Relaxed crystal structures

AuBr (P42/ncm), relaxed in HSE06+D3:
{"group": "P4_2/ncm", "origin": 2, "cell": {"a": 4.289, "c": 11.687}, "sites": [["Au", "4d", 0, 0, 0], ["Br", "4e", 0.25, 0.25, 0.1639]]}

AuCl (I41/amd), relaxed in vdW-DF-cx:
{"group": "I4_1/amd", "origin": 2, "cell": {"a": 6.753, "c": 8.544}, "sites": [["Au", "8c", 0, 0, 0], ["Cl", "8e", 0, 0.25, 0.1844]]}

AuCl (P42/ncm), relaxed in vdW-DF-cx:
{"group": "P4_2/ncm", "origin": 2, "cell": {"a": 4.174, "c": 11.312}, "sites": [["Au", "4d", 0, 0, 0], ["Cl", "4e", 0.25, 0.25, 0.1609]]}

AuCl (Cmme), relaxed in vdW-DF-cx:
{"group": "Cmme", "cell": {"a": 5.913, "b": 5.846, "c": 5.791}, "sites": [["Au", "4c", 0, 0, 0], ["Cl", "4g", 0, 0.25, 0.3168]]}

AuBr (Cmme), relaxed in vdW-DF-cx:
{"group": "Cmme", "cell": {"a": 5.871, "b": 5.737, "c": 6.523}, "sites": [["Au", "4c", 0, 0, 0], ["Br", "4g", 0, 0.25, 0.3125]]}

AgAuCl2 (Pccm), relaxed in vdW-DF-cx:
{"group": "Pccm", "cell": {"a": 4.981, "b": 6.29, "c": 6.185}, "sites": [["Au", "2a", 0, 0, 0], ["Ag", "2f", 0.5, 0, 0.25], ["Cl", "4q", 0.2645, 0.3029, 0]]}

AgAuBr2 (Pccm), relaxed in vdW-DF-cx:
{"group": "Pccm", "cell": {"a": 5.006, "b": 6.788, "c": 6.179}, "sites": [["Au", "2a", 0, 0, 0], ["Ag", "2f", 0.5, 0, 0.25], ["Br", "4q", 0.2634, 0.3046, 0]]}

AgAu3Br4 (P222), relaxed in vdW-DF-cx:
{"group": "P222", "cell": {"a": 4.952, "b": 6.857, "c": 6.064}, "sites": [["Au", "2q", 0, 0, 0.2511], ["Ag", "1b", 0.5, 0, 0], ["Au", "1f", 0.5, 0, 0.5], ["Br", "4u", 0.2574, 0.3085, 0.251]]}

AgAu2Br3 (Cmme), relaxed in vdW-DF-cx:
{"group": "Cmme", "cell": {"a": 6.035, "b": 15.897, "c": 6.624}, "sites": [["Ag", "4a", 0.25, 0, 0], ["Au", "8m", 0, 0.1579, -0.0039], ["Br", "8m", 0, 0.0777, 0.3128], ["Br", "4g", 0, 0.25, 0.6936]]}

AgAuBr2 (Pccm), relaxed in HSE06+D3:
{"group": "Pccm", "cell": {"a": 5.264, "b": 6.299, "c": 6.255}, "sites": [["Au", "2a", 0, 0, 0], ["Ag", "2f", 0.5, 0, 0.25], ["Br", "4q", 0.2675, 0.3125, 0]]}

AgAuBr2 (C2/m), relaxed in vdW-DF-cx:
{"group": "C2/m", "cell": {"a": 5.831, "b": 5.805, "c": 6.605, "beta": 92.84}, "sites": [["Au", "2a", 0, 0, 0], ["Ag", "2b", 0, 0.5, 0], ["Br", "4i", 0.2461, 0, 0.3098]]}

AgAuBr2 (C2/m), relaxed in vdW-DF-cx:
{"group": "C2/m", "cell": {"a": 12.61, "b": 3.858, "c": 4.427, "beta": 94.26}, "sites": [["Ag", "2a", 0, 0, 0], ["Au", "2d", 0, 0.5, 0.5], ["Br", "4i", 0.6561, 0, 0.2076]]}
